Relaxed structures from a DFT study of Cu substituting for Ru at the Σ7 (321)[-111] symmetric tilt grain boundary in CsCl-type RuAl

They can include metastable forms and reference structures, such as a clean host or a free molecule. Learned potentials proposed many of the starting structures, and made any amorphous part.

A periodic cell (Al90CuRu89), relaxed in r2SCAN with the first 24 atoms held:
180
Lattice="8.6113 -6.4441 0 6.889 6.4441 0 0 0 24.3946" pbc="T T T"
Ru 3.424 -1.049 1.202
Ru 8.591 -1.049 1.202
Ru 13.757 -1.049 1.202
Al 6.037 -1.088 1.291
Al 11.203 -1.088 1.291
Al 7.759 5.356 1.291
Al 5.936 -0.895 22.916
Al 11.103 -0.895 22.916
Al 7.659 5.549 22.916
Ru 3.324 -0.909 22.984
Ru 8.491 -0.909 22.984
Ru 13.658 -0.909 22.984
Al 4.276 -3.051 24.081
Al 9.443 -3.051 24.081
Al 5.999 3.393 24.081
Ru 6.864 -3.088 24.207
Ru 12.03 -3.088 24.207
Ru 8.586 3.356 24.207
Al 7.646 -5.486 24.324
Al 4.201 0.958 24.324
Al 9.368 0.958 24.324
Ru 1.652 1.001 24.379
Ru 6.818 1.001 24.379
Ru 11.985 1.001 24.379
Ru 8.753 -5.121 2.075
Ru 5.309 1.325 2.075
Ru 10.474 1.324 2.075
Al 2.758 1.319 2.184
Al 7.924 1.322 2.183
Al 13.091 1.319 2.183
Ru 5.086 -2.868 2.713
Ru 10.254 -2.869 2.713
Ru 6.808 3.577 2.716
Al 7.675 -2.838 2.765
Al 4.231 3.607 2.768
Al 9.398 3.607 2.77
Ru 1.727 -0.53 3.626
Al 4.322 -0.529 3.636
Ru 6.893 -0.528 3.623
Al 9.49 -0.528 3.635
Ru 12.061 -0.528 3.623
Al 14.657 -0.527 3.64
Al 9.533 -4.656 4.488
Ru 6.943 -4.642 4.465
Ru 3.499 1.801 4.466
Al 6.09 1.79 4.492
Ru 8.665 1.802 4.466
Al 11.256 1.79 4.489
Ru 3.436 -2.36 5.187
Al 6.001 -2.367 5.165
Ru 8.601 -2.361 5.18
Al 11.17 -2.366 5.166
Ru 5.158 4.083 5.185
Al 7.726 4.077 5.174
Al 2.598 -0.054 6.019
Ru 5.181 -0.052 6.02
Al 7.766 -0.052 6.015
Ru 10.351 -0.052 6.015
Al 12.934 -0.053 6.017
Ru 6.908 6.393 6.024
Al 7.805 -4.183 6.866
Ru 10.376 -4.185 6.853
Al 4.36 2.26 6.869
Ru 6.93 2.256 6.861
Al 9.525 2.263 6.869
Ru 12.096 2.257 6.857
Al 4.293 -1.886 7.572
Ru 6.88 -1.898 7.571
Al 9.459 -1.887 7.556
Ru 12.052 -1.902 7.581
Ru 8.609 4.547 7.588
Al 6.018 4.556 7.563
Al 0.87 0.416 8.424
Ru 3.452 0.42 8.41
Al 6.028 0.397 8.405
Ru 8.63 0.417 8.408
Al 11.203 0.399 8.4
Ru 13.795 0.417 8.411
Al 6.139 -3.69 9.249
Ru 8.697 -3.676 9.28
Al 11.294 -3.697 9.257
Ru 5.266 2.749 9.292
Al 7.865 2.748 9.259
Ru 10.435 2.738 9.296
Al 2.503 -1.449 9.926
Al 7.645 -1.435 9.897
Al 12.821 -1.442 9.908
Ru 5.098 -1.468 9.99
Ru 10.26 -1.454 9.974
Ru 6.822 4.979 9.979
Al 7.808 -5.47 10.715
Al 4.367 0.962 10.71
Al 9.52 0.963 10.732
Ru 1.788 0.973 10.806
Ru 6.965 0.977 10.798
Ru 12.123 0.999 10.802
Al 9.475 -3.379 11.993
Al 6.032 3.105 12.023
Al 11.193 3.184 12.035
Ru 6.892 -3.32 12.063
Ru 8.649 -0.959 12.138
Al 6.074 -0.913 12.127
Al 11.271 -0.92 12.112
Ru 13.824 -0.921 12.139
Ru 3.437 3.109 12.107
Ru 8.609 3.113 12.088
Al 7.798 5.53 12.129
Ru 3.422 -0.837 12.175
Ru 6.968 1.03 13.409
Ru 12.09 1.056 13.4
Al 7.755 -5.396 13.476
Cu 1.836 1.047 13.457
Al 4.413 1.05 13.493
Al 9.507 1.028 13.502
Al 2.46 -1.425 14.346
Ru 5.079 -1.395 14.274
Ru 10.23 -1.389 14.252
Al 12.773 -1.343 14.344
Ru 6.787 5.05 14.28
Al 7.615 -1.358 14.357
Ru 8.711 -3.622 14.874
Ru 10.431 2.817 14.929
Ru 5.246 2.857 14.908
Al 6.131 -3.627 14.971
Al 11.295 -3.6 15.001
Al 7.843 2.802 14.984
Al 0.84 0.506 15.835
Ru 3.417 0.512 15.76
Al 6.008 0.504 15.816
Ru 8.612 0.502 15.826
Al 11.185 0.49 15.825
Ru 13.787 0.505 15.801
Ru 8.567 4.647 16.642
Al 4.259 -1.788 16.671
Ru 6.857 -1.806 16.656
Al 9.435 -1.8 16.672
Ru 12.023 -1.795 16.657
Al 5.981 4.651 16.694
Al 7.774 -4.086 17.349
Al 4.321 2.358 17.347
Ru 10.336 -4.088 17.37
Ru 6.887 2.353 17.376
Al 9.488 2.368 17.366
Ru 12.058 2.358 17.372
Ru 8.592 -6.382 18.217
Al 2.568 0.063 18.191
Ru 5.145 0.062 18.201
Al 7.729 0.06 18.212
Ru 10.314 0.061 18.211
Al 12.904 0.067 18.204
Ru 3.396 -2.24 19.042
Al 5.966 -2.244 19.044
Ru 8.563 -2.245 19.042
Al 11.132 -2.248 19.045
Ru 5.115 4.199 19.049
Al 7.689 4.195 19.042
Ru 6.884 -4.519 19.767
Al 9.474 -4.531 19.762
Ru 3.44 1.922 19.765
Al 6.026 1.909 19.762
Ru 8.605 1.922 19.772
Al 11.194 1.914 19.761
Ru 1.684 -0.392 20.586
Al 4.276 -0.373 20.591
Ru 6.849 -0.392 20.592
Al 9.44 -0.376 20.594
Ru 12.017 -0.391 20.59
Al 14.608 -0.374 20.596
Al 7.632 -2.71 21.448
Al 9.354 3.733 21.448
Ru 5.062 -2.7 21.47
Ru 10.23 -2.701 21.472
Al 4.186 3.732 21.451
Ru 6.785 3.744 21.47
Al 2.63 1.48 22.09
Al 7.795 1.482 22.094
Al 12.963 1.482 22.092
Ru 8.639 -4.949 22.175
Ru 5.194 1.495 22.176
Ru 10.362 1.495 22.175

A periodic cell (Al90CuRu89), relaxed in r2SCAN with the first 24 atoms held:
180
Lattice="8.6113 -6.4441 0 6.889 6.4441 0 0 0 24.3946" pbc="T T T"
Ru 3.424 -1.049 1.202
Ru 8.591 -1.049 1.202
Ru 13.757 -1.049 1.202
Al 6.037 -1.088 1.291
Al 11.203 -1.088 1.291
Al 7.759 5.356 1.291
Al 5.936 -0.895 22.916
Al 11.103 -0.895 22.916
Al 7.659 5.549 22.916
Ru 3.324 -0.909 22.984
Ru 8.491 -0.909 22.984
Ru 13.658 -0.909 22.984
Al 4.276 -3.051 24.081
Al 9.443 -3.051 24.081
Al 5.999 3.393 24.081
Ru 6.864 -3.088 24.207
Ru 12.03 -3.088 24.207
Ru 8.586 3.356 24.207
Al 7.646 -5.486 24.324
Al 4.201 0.958 24.324
Al 9.368 0.958 24.324
Ru 1.652 1.001 24.379
Ru 6.818 1.001 24.379
Ru 11.985 1.001 24.379
Ru 8.753 -5.128 2.075
Ru 5.314 1.315 2.076
Ru 10.474 1.313 2.082
Al 2.758 1.314 2.169
Al 7.93 1.31 2.186
Al 13.092 1.309 2.184
Ru 5.094 -2.881 2.707
Ru 10.262 -2.874 2.707
Ru 6.819 3.563 2.706
Al 7.684 -2.846 2.766
Al 4.24 3.601 2.762
Al 9.406 3.597 2.77
Ru 1.738 -0.538 3.619
Al 4.335 -0.544 3.634
Ru 6.905 -0.541 3.62
Al 9.5 -0.54 3.642
Ru 12.07 -0.542 3.624
Al 14.666 -0.542 3.63
Ru 3.506 1.783 4.434
Ru 6.955 -4.657 4.463
Al 9.548 -4.658 4.479
Al 6.104 1.776 4.493
Ru 8.675 1.784 4.465
Al 11.264 1.772 4.492
Ru 3.455 -2.375 5.178
Al 6.017 -2.383 5.163
Ru 8.618 -2.375 5.186
Al 11.191 -2.389 5.172
Ru 5.183 4.069 5.178
Al 7.747 4.064 5.164
Al 2.626 -0.066 6.012
Ru 5.207 -0.069 6.014
Al 7.787 -0.069 6.016
Ru 10.376 -0.083 6.021
Al 12.954 -0.076 6.015
Ru 6.935 6.388 5.999
Al 4.356 2.225 6.777
Al 7.825 -4.213 6.864
Ru 10.39 -4.213 6.852
Al 9.553 2.238 6.858
Ru 12.118 2.237 6.857
Ru 6.94 2.252 6.878
Al 6.072 4.587 7.524
Ru 12.12 -1.957 7.602
Al 4.326 -1.9 7.559
Ru 6.92 -1.937 7.573
Al 9.501 -1.917 7.571
Ru 8.643 4.527 7.574
Al 6.079 0.332 8.378
Al 0.885 0.364 8.409
Ru 3.51 0.442 8.418
Ru 8.655 0.396 8.401
Al 11.229 0.364 8.399
Ru 13.813 0.391 8.405
Al 11.27 -3.711 9.249
Cu 5.297 2.723 9.196
Al 7.952 2.725 9.239
Al 6.161 -3.71 9.265
Ru 8.709 -3.731 9.296
Ru 10.475 2.722 9.284
Al 2.52 -1.453 9.897
Al 7.69 -1.448 9.904
Al 12.848 -1.445 9.921
Ru 5.119 -1.459 9.974
Ru 10.311 -1.49 9.979
Ru 6.822 4.862 9.969
Al 7.82 -5.544 10.715
Al 9.528 0.935 10.714
Al 4.367 0.97 10.743
Ru 6.917 1.031 10.742
Ru 1.816 0.965 10.8
Ru 12.145 0.961 10.798
Ru 6.882 -3.325 12.048
Al 9.46 -3.333 11.995
Ru 8.614 3.112 12.035
Al 11.202 3.096 11.974
Al 6.1 -0.897 12.106
Ru 8.627 -0.917 12.148
Al 11.241 -0.916 12.132
Ru 3.414 3.106 12.094
Al 6.033 3.097 12.149
Al 7.8 5.51 12.108
Ru 3.478 -0.953 12.158
Ru 13.791 -0.96 12.164
Ru 1.738 1.038 13.412
Ru 6.917 1.04 13.425
Ru 12.081 1.057 13.41
Al 7.748 -5.376 13.487
Al 4.308 1.063 13.505
Al 9.474 1.071 13.496
Ru 5.023 -1.344 14.255
Ru 10.186 -1.345 14.276
Ru 6.751 5.104 14.27
Al 2.407 -1.328 14.364
Al 7.579 -1.329 14.357
Al 12.739 -1.324 14.372
Ru 8.674 -3.58 14.913
Ru 5.215 2.869 14.922
Ru 10.396 2.866 14.914
Al 6.093 -3.6 14.964
Al 11.254 -3.607 14.956
Al 7.808 2.84 14.966
Al 0.825 0.529 15.83
Ru 3.419 0.533 15.822
Al 5.992 0.531 15.822
Ru 8.588 0.534 15.823
Al 11.159 0.529 15.829
Ru 13.754 0.535 15.818
Al 4.232 -1.773 16.676
Ru 6.821 -1.784 16.652
Al 9.395 -1.774 16.684
Ru 11.984 -1.786 16.66
Al 5.952 4.671 16.68
Ru 8.543 4.657 16.657
Al 7.751 -4.06 17.362
Ru 10.318 -4.067 17.375
Al 4.305 2.383 17.366
Ru 6.873 2.377 17.377
Al 9.475 2.384 17.361
Ru 12.041 2.378 17.375
Ru 8.573 -6.367 18.212
Al 2.546 0.077 18.21
Ru 5.13 0.077 18.209
Al 7.713 0.076 18.209
Ru 10.296 0.078 18.214
Al 12.881 0.079 18.208
Ru 3.381 -2.228 19.047
Al 5.951 -2.232 19.048
Ru 8.547 -2.229 19.049
Ru 5.102 4.216 19.049
Al 11.117 -2.233 19.052
Al 7.673 4.212 19.051
Ru 6.868 -4.508 19.771
Al 9.458 -4.521 19.763
Ru 3.424 1.935 19.773
Al 6.012 1.923 19.764
Ru 8.591 1.935 19.77
Al 11.181 1.925 19.764
Ru 1.674 -0.38 20.594
Al 4.266 -0.363 20.594
Ru 6.84 -0.38 20.593
Al 9.432 -0.363 20.597
Ru 12.008 -0.381 20.593
Al 14.6 -0.363 20.596
Ru 5.053 -2.692 21.47
Al 7.622 -2.705 21.452
Ru 10.219 -2.693 21.471
Al 4.178 3.738 21.452
Al 9.345 3.739 21.45
Ru 6.775 3.751 21.471
Al 2.624 1.489 22.096
Al 7.791 1.489 22.095
Al 12.957 1.489 22.095
Ru 8.632 -4.943 22.177
Ru 5.189 1.5 22.177
Ru 10.355 1.501 22.176

A periodic cell (Al90CuRu89), relaxed in r2SCAN with the first 24 atoms held:
180
Lattice="8.6113 -6.4441 0 6.889 6.4441 0 0 0 24.3946" pbc="T T T"
Ru 3.424 -1.049 1.202
Ru 8.591 -1.049 1.202
Ru 13.757 -1.049 1.202
Al 6.037 -1.088 1.291
Al 11.203 -1.088 1.291
Al 7.759 5.356 1.291
Al 5.936 -0.895 22.916
Al 11.103 -0.895 22.916
Al 7.659 5.549 22.916
Ru 3.324 -0.909 22.984
Ru 8.491 -0.909 22.984
Ru 13.658 -0.909 22.984
Al 4.276 -3.051 24.081
Al 9.443 -3.051 24.081
Al 5.999 3.393 24.081
Ru 6.864 -3.088 24.207
Ru 12.03 -3.088 24.207
Ru 8.586 3.356 24.207
Al 7.646 -5.486 24.324
Al 4.201 0.958 24.324
Al 9.368 0.958 24.324
Ru 1.652 1.001 24.379
Ru 6.818 1.001 24.379
Ru 11.985 1.001 24.379
Ru 8.753 -5.144 2.072
Ru 5.312 1.301 2.075
Ru 10.476 1.303 2.077
Al 2.761 1.297 2.183
Al 7.928 1.296 2.184
Al 13.094 1.298 2.182
Ru 5.1 -2.892 2.702
Ru 10.267 -2.891 2.696
Ru 6.822 3.551 2.699
Al 7.688 -2.86 2.753
Al 4.243 3.585 2.752
Al 9.409 3.584 2.753
Ru 1.74 -0.563 3.616
Al 4.334 -0.564 3.629
Ru 6.907 -0.561 3.619
Al 9.501 -0.561 3.631
Ru 12.072 -0.558 3.616
Al 14.668 -0.563 3.63
Ru 6.959 -4.678 4.454
Al 9.546 -4.693 4.464
Ru 3.518 1.764 4.454
Al 6.108 1.752 4.482
Ru 8.682 1.765 4.457
Al 11.272 1.752 4.483
Al 11.187 -2.406 5.148
Ru 3.456 -2.405 5.172
Al 6.023 -2.409 5.161
Ru 8.621 -2.4 5.172
Ru 5.179 4.04 5.17
Al 7.744 4.036 5.159
Al 2.619 -0.108 5.996
Ru 5.206 -0.103 6.006
Al 7.787 -0.103 6.009
Ru 10.369 -0.102 6.01
Al 12.954 -0.099 5.997
Ru 6.928 6.345 6.005
Al 7.828 -4.226 6.846
Ru 10.39 -4.245 6.809
Al 4.386 2.211 6.847
Ru 6.955 2.203 6.844
Ru 12.119 2.204 6.846
Al 9.547 2.207 6.851
Al 4.324 -1.952 7.559
Ru 6.913 -1.958 7.576
Al 9.49 -1.955 7.565
Ru 12.08 -1.95 7.551
Al 6.048 4.502 7.557
Ru 8.635 4.486 7.568
Ru 3.493 0.348 8.368
Al 6.07 0.342 8.39
Al 11.232 0.339 8.394
Al 0.909 0.351 8.392
Ru 8.656 0.354 8.394
Ru 13.834 0.371 8.373
Al 11.299 -3.783 9.134
Al 6.155 -3.775 9.249
Al 7.879 2.682 9.248
Ru 8.717 -3.778 9.278
Ru 5.269 2.686 9.287
Ru 10.441 2.666 9.267
Al 12.901 -1.461 9.845
Al 2.563 -1.504 9.9
Al 7.729 -1.508 9.912
Ru 5.169 -1.547 9.968
Ru 10.339 -1.548 9.985
Ru 6.897 4.927 9.961
Al 4.421 0.792 10.649
Al 7.825 -5.599 10.719
Al 9.558 0.861 10.715
Ru 1.853 0.925 10.8
Ru 6.994 0.901 10.784
Ru 12.161 0.885 10.788
Cu 3.473 3.043 11.647
Al 9.447 -3.396 11.902
Al 6.117 3.068 11.909
Al 11.227 3.059 11.857
Ru 6.894 -3.379 12.004
Ru 8.663 3.101 11.991
Al 6.115 -0.969 12.128
Al 7.798 5.49 12.138
Ru 13.754 -1.066 12.171
Ru 3.489 -0.982 12.192
Ru 8.675 -1.002 12.207
Al 11.256 -0.98 12.156
Ru 1.756 1.067 13.389
Ru 6.898 1.054 13.403
Ru 12.065 1.057 13.399
Al 7.732 -5.412 13.477
Al 4.306 1.091 13.496
Al 9.46 1.105 13.481
Ru 5.012 -1.303 14.283
Ru 10.166 -1.269 14.33
Ru 6.773 5.135 14.32
Al 2.406 -1.29 14.391
Al 7.551 -1.29 14.386
Al 12.746 -1.235 14.418
Ru 8.679 -3.543 14.869
Ru 5.228 2.935 14.883
Ru 10.401 2.9 14.91
Al 6.092 -3.585 14.951
Al 11.239 -3.577 15.029
Al 7.817 2.853 14.968
Al 0.841 0.578 15.836
Ru 3.43 0.568 15.824
Al 5.996 0.572 15.831
Ru 8.592 0.564 15.826
Al 11.173 0.584 15.848
Ru 13.771 0.58 15.836
Ru 6.813 -1.762 16.661
Al 9.387 -1.764 16.709
Ru 11.986 -1.751 16.674
Al 4.225 -1.747 16.693
Al 5.951 4.704 16.704
Ru 8.54 4.683 16.668
Al 7.759 -4.026 17.366
Ru 10.319 -4.046 17.4
Al 4.31 2.414 17.363
Ru 6.875 2.402 17.378
Al 9.477 2.41 17.365
Ru 12.047 2.408 17.384
Ru 8.576 -6.338 18.219
Al 2.55 0.096 18.214
Ru 5.13 0.101 18.214
Al 7.711 0.098 18.213
Ru 10.293 0.101 18.218
Al 12.881 0.102 18.221
Ru 3.378 -2.211 19.056
Al 5.949 -2.209 19.058
Ru 8.543 -2.21 19.061
Al 11.116 -2.21 19.061
Ru 5.101 4.233 19.058
Al 7.671 4.232 19.055
Ru 6.866 -4.49 19.776
Al 9.455 -4.505 19.777
Al 6.011 1.938 19.766
Al 11.178 1.94 19.766
Ru 3.423 1.952 19.775
Ru 8.586 1.952 19.773
Ru 1.674 -0.368 20.599
Ru 6.84 -0.366 20.6
Ru 12.006 -0.365 20.601
Al 4.266 -0.348 20.598
Al 9.431 -0.347 20.599
Al 14.599 -0.347 20.599
Ru 5.05 -2.684 21.473
Al 7.619 -2.699 21.457
Ru 10.217 -2.683 21.475
Al 4.175 3.746 21.455
Al 9.341 3.746 21.454
Ru 6.772 3.76 21.471
Al 2.626 1.499 22.099
Al 7.792 1.499 22.1
Al 12.959 1.499 22.101
Ru 8.634 -4.937 22.182
Ru 5.19 1.508 22.18
Ru 10.355 1.508 22.179

A slab (Al90CuRu89, net moment 7.2 μB), relaxed in r2SCAN with the first 24 atoms held:
180
Lattice="8.6113 -6.4441 0 6.889 6.4441 0 0 0 36.19" pbc="T T F"
Al 6.046 -1.102 15.931
Al 11.212 -1.102 15.931
Al 7.768 5.342 15.931
Ru 3.434 -1.059 16.024
Ru 8.601 -1.059 16.024
Ru 13.768 -1.059 16.024
Ru 1.659 0.991 17.229
Ru 6.826 0.991 17.229
Ru 11.992 0.991 17.229
Al 7.652 -5.491 17.29
Al 4.207 0.953 17.29
Al 9.374 0.953 17.29
Ru 6.867 -3.093 17.421
Ru 12.033 -3.093 17.421
Ru 8.589 3.351 17.421
Al 4.282 -3.061 17.555
Al 9.449 -3.061 17.555
Al 6.005 3.383 17.555
Ru 3.332 -0.911 18.633
Ru 8.499 -0.911 18.633
Ru 13.665 -0.911 18.633
Al 5.945 -0.894 18.704
Al 11.111 -0.894 18.704
Al 7.667 5.55 18.704
Al 7.63 -5.664 6.505
Al 4.186 0.78 6.505
Al 9.352 0.78 6.505
Ru 1.623 0.766 6.578
Ru 6.79 0.766 6.578
Ru 11.957 0.766 6.578
Ru 5.246 -1.435 7.225
Ru 10.413 -1.435 7.225
Ru 6.968 5.009 7.225
Al 2.677 -1.515 7.281
Al 7.844 -1.515 7.281
Al 13.01 -1.515 7.281
Ru 8.778 -3.811 7.876
Ru 5.334 2.633 7.876
Ru 10.5 2.633 7.876
Al 6.173 -3.742 7.994
Al 11.34 -3.742 7.994
Al 7.895 2.702 7.994
Ru 3.468 0.365 8.843
Ru 8.635 0.365 8.843
Ru 13.802 0.365 8.843
Al 0.883 0.329 8.906
Al 6.05 0.329 8.906
Al 11.217 0.329 8.906
Ru 6.952 -1.952 9.628
Ru 12.118 -1.952 9.628
Al 4.36 -1.944 9.615
Al 9.526 -1.944 9.615
Al 6.082 4.5 9.615
Ru 8.674 4.492 9.628
Al 7.851 -4.229 10.344
Al 4.407 2.215 10.344
Al 9.574 2.215 10.344
Ru 10.421 -4.228 10.375
Ru 6.976 2.216 10.375
Ru 12.143 2.216 10.375
Al 2.618 -0.107 11.221
Ru 5.199 -0.102 11.215
Al 7.785 -0.106 11.221
Ru 10.365 -0.102 11.215
Al 12.952 -0.106 11.221
Ru 6.921 6.342 11.215
Ru 3.466 -2.402 12.016
Al 6.037 -2.399 12.049
Ru 8.633 -2.402 12.016
Al 11.204 -2.399 12.049
Ru 5.189 4.042 12.016
Al 7.759 4.045 12.05
Al 9.552 -4.683 12.733
Al 6.107 1.761 12.733
Al 11.274 1.761 12.733
Ru 6.961 -4.68 12.751
Ru 3.517 1.764 12.75
Ru 8.684 1.765 12.751
Ru 1.737 -0.558 13.602
Al 4.332 -0.572 13.589
Ru 6.904 -0.559 13.602
Al 9.499 -0.572 13.589
Ru 12.071 -0.558 13.602
Al 14.666 -0.572 13.589
Al 7.701 -2.863 14.445
Al 4.257 3.582 14.444
Al 9.423 3.582 14.444
Ru 5.108 -2.897 14.515
Ru 10.275 -2.897 14.515
Ru 6.831 3.547 14.515
Al 2.777 1.297 15.032
Al 7.944 1.296 15.032
Al 13.111 1.296 15.032
Ru 8.77 -5.151 15.141
Ru 5.325 1.294 15.141
Ru 10.492 1.294 15.141
Ru 8.639 -4.948 19.433
Ru 5.195 1.496 19.433
Ru 10.361 1.496 19.434
Al 2.628 1.492 19.51
Al 7.793 1.493 19.507
Al 12.96 1.493 19.509
Ru 10.235 -2.69 20.146
Ru 6.79 3.756 20.149
Ru 5.064 -2.688 20.151
Al 7.636 -2.707 20.168
Al 4.194 3.738 20.172
Al 9.36 3.739 20.173
Ru 1.687 -0.378 21.027
Al 4.282 -0.358 21.03
Ru 6.854 -0.378 21.028
Al 9.449 -0.359 21.028
Ru 12.022 -0.378 21.029
Al 14.616 -0.359 21.03
Ru 6.864 -4.509 21.832
Al 9.451 -4.522 21.842
Ru 3.422 1.934 21.836
Al 6.008 1.926 21.841
Ru 8.586 1.934 21.83
Al 11.171 1.925 21.842
Ru 3.394 -2.215 22.578
Al 5.965 -2.221 22.574
Ru 8.558 -2.218 22.572
Al 11.129 -2.226 22.566
Ru 5.116 4.229 22.577
Al 7.691 4.223 22.58
Ru 8.585 -6.362 23.433
Al 2.555 0.079 23.418
Ru 5.137 0.088 23.431
Al 7.724 0.085 23.415
Ru 10.304 0.083 23.43
Al 12.895 0.086 23.422
Al 7.728 -4.056 24.213
Ru 10.307 -4.069 24.221
Al 4.289 2.392 24.221
Ru 6.865 2.383 24.219
Al 9.45 2.395 24.205
Ru 12.03 2.383 24.217
Al 4.252 -1.766 24.971
Ru 6.833 -1.763 24.972
Al 9.413 -1.769 24.969
Ru 11.993 -1.767 24.955
Al 5.973 4.68 24.984
Ru 8.561 4.681 24.984
Ru 3.431 0.54 25.81
Ru 8.598 0.55 25.806
Ru 13.769 0.541 25.825
Al 6.028 0.557 25.841
Al 11.197 0.551 25.837
Al 0.859 0.542 25.858
Al 6.01 -3.607 26.607
Ru 8.595 -3.613 26.588
Al 11.18 -3.603 26.603
Ru 5.157 2.844 26.61
Al 7.728 2.844 26.612
Ru 10.313 2.843 26.581
Al 2.53 -1.32 27.328
Ru 5.12 -1.299 27.342
Al 7.689 -1.331 27.297
Ru 10.267 -1.297 27.344
Al 12.814 -1.331 27.259
Ru 6.818 5.152 27.403
Al 7.785 -5.397 28.21
Al 4.357 1.021 28.192
Al 9.529 1.027 28.182
Ru 1.786 0.996 28.314
Ru 6.969 0.969 28.31
Ru 12.104 0.989 28.297
Al 4.328 -3.162 28.932
Al 9.483 -3.163 28.929
Ru 6.897 -3.099 28.989
Ru 12.048 -3.109 28.976
Al 6.043 3.239 28.963
Ru 8.622 3.315 28.983
Cu 13.628 -0.923 29.518
Ru 8.486 -0.887 29.625
Al 7.709 5.544 29.649
Ru 3.35 -0.888 29.653
Al 5.88 -0.877 29.678
Al 11.081 -0.882 29.657
